Relaxed point defects in Ta2Ni4W3 (I4mm)

Each is one defect in a periodic cell, named by the atoms that it adds and removes. Nearby atoms may have rearranged, and its site needn't be the most stable one. Unless it was free, the lattice is the bulk crystal's, which may come from another functional.

One Ta vacancy (Ni36Ta17W27), relaxed in r2SCAN:
80
Lattice="9.451 0 0 -4.7255 -4.7255 12.6316 0 -18.9019 25.2633" pbc="T T T"
W 1.578 -1.578 3.847
W 7.873 -1.578 3.847
W 4.725 -1.575 3.862
W 0 -3.146 5.463
W 3.149 -3.149 5.469
W 6.302 -3.149 5.469
W 1.564 -4.725 7.032
W 4.725 -4.725 7.032
W 7.887 -4.725 7.032
Ta 0 -6.347 8.723
Ta 3.131 -6.32 8.734
Ta 6.32 -6.32 8.734
Ni -1.559 -4.725 10.004
Ni 1.559 -4.725 10.004
Ni 4.725 -4.725 9.998
Ni 0 -6.302 11.339
Ni 3.144 -6.307 11.332
Ni 6.307 -6.307 11.332
Ta 1.567 -7.884 12.619
Ta 4.725 -7.879 12.626
Ta 7.884 -7.884 12.619
Ta -1.572 -4.725 12.626
Ta 1.572 -4.725 12.626
Ta 4.725 -4.725 12.621
Ni -3.15 -6.301 13.947
Ni 3.15 -6.301 13.947
Ni 0 -9.451 13.966
Ni 3.144 -9.451 13.953
Ni 6.307 -9.451 13.953
Ni 0 -6.307 13.953
Ni 1.571 -11.022 15.237
Ni 4.725 -11.023 15.229
Ni 7.88 -11.022 15.237
Ni -1.571 -7.88 15.237
Ni 1.571 -7.88 15.237
Ni 4.725 -7.879 15.229
W 0 -9.451 16.496
W 3.151 -9.451 16.493
W 6.3 -9.451 16.493
W -1.577 -11.028 18.1
W 1.577 -11.028 18.1
W 4.725 -11.031 18.095
W 0 -12.613 19.664
W 3.179 -12.63 19.652
W 6.272 -12.63 19.652
Ta -1.622 -14.176 21.355
Ta 1.622 -14.176 21.355
Ni 0 -15.736 22.636
Ni 3.165 -15.736 22.613
Ni 6.285 -15.736 22.613
Ni -3.165 -12.616 22.613
Ni 0 -12.617 22.636
Ni 3.165 -12.616 22.613
Ni 1.581 -17.321 23.964
Ni 4.725 -17.325 23.971
Ni 7.87 -17.321 23.964
Ni -1.577 -14.176 23.971
Ni 1.577 -14.176 23.971
Ni 4.725 -14.176 24.003
Ta 0 -15.749 25.258
Ta 3.158 -15.744 25.25
Ta 6.293 -15.744 25.25
Ni -1.575 -17.327 26.579
Ni 1.575 -17.327 26.579
Ni 4.725 -17.321 26.584
Ni 0 -18.902 27.857
Ni 3.154 -18.902 27.861
Ni 6.297 -18.902 27.861
W -1.578 -17.324 29.11
W 1.578 -17.324 29.11
W 4.725 -17.327 29.125
W -3.146 -18.902 30.726
W 0 -18.902 30.693
W 3.146 -18.902 30.726
W 4.725 -20.466 32.296
W -1.546 -20.448 32.283
W 1.546 -20.448 32.283
Ta -3.131 -22.033 33.997
Ta 0 -22.006 33.986
Ta 3.131 -22.033 33.997

One W vacancy (Ni36Ta18W26), relaxed in r2SCAN:
80
Lattice="9.451 0 0 -4.7255 -4.7255 12.6316 0 -18.9019 25.2633" pbc="T T T"
W 1.583 -1.583 3.855
W 4.725 -1.616 3.869
W 7.868 -1.583 3.855
W 0 -3.158 5.459
W 3.166 -3.166 5.462
W 6.285 -3.166 5.462
W 1.58 -4.725 7.029
W 4.725 -4.725 7.042
W 7.871 -4.725 7.029
Ta 0 -6.301 8.728
Ta 3.149 -6.302 8.739
Ta 6.302 -6.302 8.739
Ni -1.574 -4.725 10.022
Ni 1.574 -4.725 10.022
Ni 4.725 -4.725 10.025
Ni 0 -6.307 11.352
Ni 3.143 -6.308 11.351
Ni 6.308 -6.308 11.351
Ta 4.725 -7.878 12.643
Ta -1.568 -7.883 12.654
Ta 1.568 -7.883 12.654
Ni 0 -9.451 13.93
Ni 3.14 -9.451 13.968
Ni 6.311 -9.451 13.968
Ni -3.165 -6.286 13.957
Ni 0 -6.311 13.968
Ni 3.165 -6.286 13.957
Ni 4.725 -11.038 15.249
Ni 4.725 -7.864 15.249
Ni 1.612 -11.063 15.282
Ni 7.839 -11.063 15.282
Ni -1.612 -7.839 15.282
Ni 1.612 -7.839 15.282
W 3.109 -9.451 16.501
W 6.341 -9.451 16.501
W -1.56 -11.011 18.094
W 1.56 -11.011 18.094
W 4.725 -11.018 18.091
W 0 -12.596 19.661
W 3.147 -12.598 19.652
W 6.304 -12.598 19.652
Ta -1.576 -14.176 21.359
Ta 1.576 -14.176 21.359
Ta 4.725 -14.176 21.356
Ni 3.152 -15.749 22.648
Ni 6.298 -15.749 22.648
Ni -3.152 -12.603 22.648
Ni 3.152 -12.603 22.648
Ni 0 -15.75 22.654
Ni 0 -12.603 22.654
Ni 1.582 -17.32 23.983
Ni 4.725 -17.32 23.983
Ni 7.869 -17.32 23.983
Ni -1.582 -14.176 23.983
Ni 1.582 -14.176 23.983
Ni 4.725 -14.176 23.969
Ta 0 -18.902 25.272
Ta 3.153 -18.902 25.275
Ta 6.298 -18.902 25.275
Ta -3.157 -15.745 25.286
Ta 0 -15.749 25.275
Ta 3.157 -15.745 25.286
Ni -1.56 -17.342 26.589
Ni 1.56 -17.342 26.589
Ni 4.725 -17.316 26.6
Ni 0 -18.902 27.888
Ni 3.139 -18.902 27.88
Ni 6.312 -18.902 27.88
W -1.583 -17.319 29.118
W 1.583 -17.319 29.118
W 4.725 -17.286 29.133
W -3.158 -18.902 30.722
W 0 -18.902 30.727
W 3.158 -18.902 30.722
W -1.578 -20.48 32.284
W 1.578 -20.48 32.284
W 4.725 -20.482 32.292
Ta -3.149 -22.05 34.002
Ta 0 -22.052 33.991
Ta 3.149 -22.05 34.002

One Ni vacancy (Ni35Ta18W27), relaxed in r2SCAN:
80
Lattice="9.451 0 0 -4.7255 -4.7255 12.6316 0 -18.9019 25.2633" pbc="T T T"
W 1.576 -1.576 3.854
W 4.725 -1.576 3.854
W 7.875 -1.576 3.854
W 0 -3.151 5.464
W 3.15 -3.15 5.463
W 6.301 -3.15 5.463
W 1.575 -4.725 7.029
W 4.725 -4.725 7.032
W 7.876 -4.725 7.029
Ta 0 -6.304 8.74
Ta 3.147 -6.304 8.74
Ta 6.304 -6.304 8.74
Ni -1.575 -4.725 10.02
Ni 1.575 -4.725 10.02
Ni 4.725 -4.725 10.014
Ni 0 -6.318 11.346
Ni 3.158 -6.293 11.35
Ni 6.293 -6.293 11.35
Ta 1.555 -7.896 12.615
Ta 4.725 -7.875 12.644
Ta 7.896 -7.896 12.615
Ni 0 -9.451 13.911
Ni 3.155 -9.451 13.957
Ni 6.296 -9.451 13.957
Ni -3.126 -6.325 13.952
Ni 0 -6.296 13.957
Ni 3.126 -6.325 13.952
Ni 1.568 -11.019 15.233
Ni 4.725 -11.028 15.241
Ni 7.883 -11.019 15.233
Ni -1.568 -7.883 15.233
Ni 1.568 -7.883 15.233
Ni 4.725 -7.873 15.241
W 0 -9.451 16.49
W 3.15 -9.451 16.486
W 6.301 -9.451 16.486
W -1.576 -11.027 18.095
W 1.576 -11.027 18.095
W 4.725 -11.026 18.095
W 0 -12.602 19.66
W 3.154 -12.605 19.664
W 6.297 -12.605 19.664
Ta -1.578 -14.176 21.372
Ta 1.578 -14.176 21.372
Ta 4.725 -14.176 21.403
Ni 0 -15.752 22.652
Ni 3.159 -15.743 22.655
Ni 6.292 -15.743 22.655
Ni -3.159 -12.61 22.655
Ni 0 -12.601 22.652
Ni 3.159 -12.61 22.655
Ni 1.567 -17.335 23.982
Ni 4.725 -17.309 23.978
Ni 7.884 -17.335 23.982
Ni -1.593 -14.176 23.978
Ni 1.593 -14.176 23.978
Ta 3.17 -15.732 25.247
Ta 6.281 -15.732 25.247
Ta 0 -18.902 25.279
Ta 3.15 -18.902 25.276
Ta 6.301 -18.902 25.276
Ta 0 -15.752 25.276
Ni -1.6 -17.302 26.584
Ni 1.6 -17.302 26.584
Ni 4.725 -17.332 26.588
Ni 0 -18.902 27.856
Ni 3.148 -18.902 27.872
Ni 6.303 -18.902 27.872
W -1.576 -17.326 29.118
W 1.576 -17.326 29.118
W 4.725 -17.326 29.118
W -3.151 -18.902 30.727
W 0 -18.902 30.728
W 3.151 -18.902 30.727
W -1.572 -20.474 32.296
W 1.572 -20.474 32.296
W 4.725 -20.477 32.292
Ta -3.147 -22.049 34.003
Ta 0 -22.049 34.004
Ta 3.147 -22.049 34.003
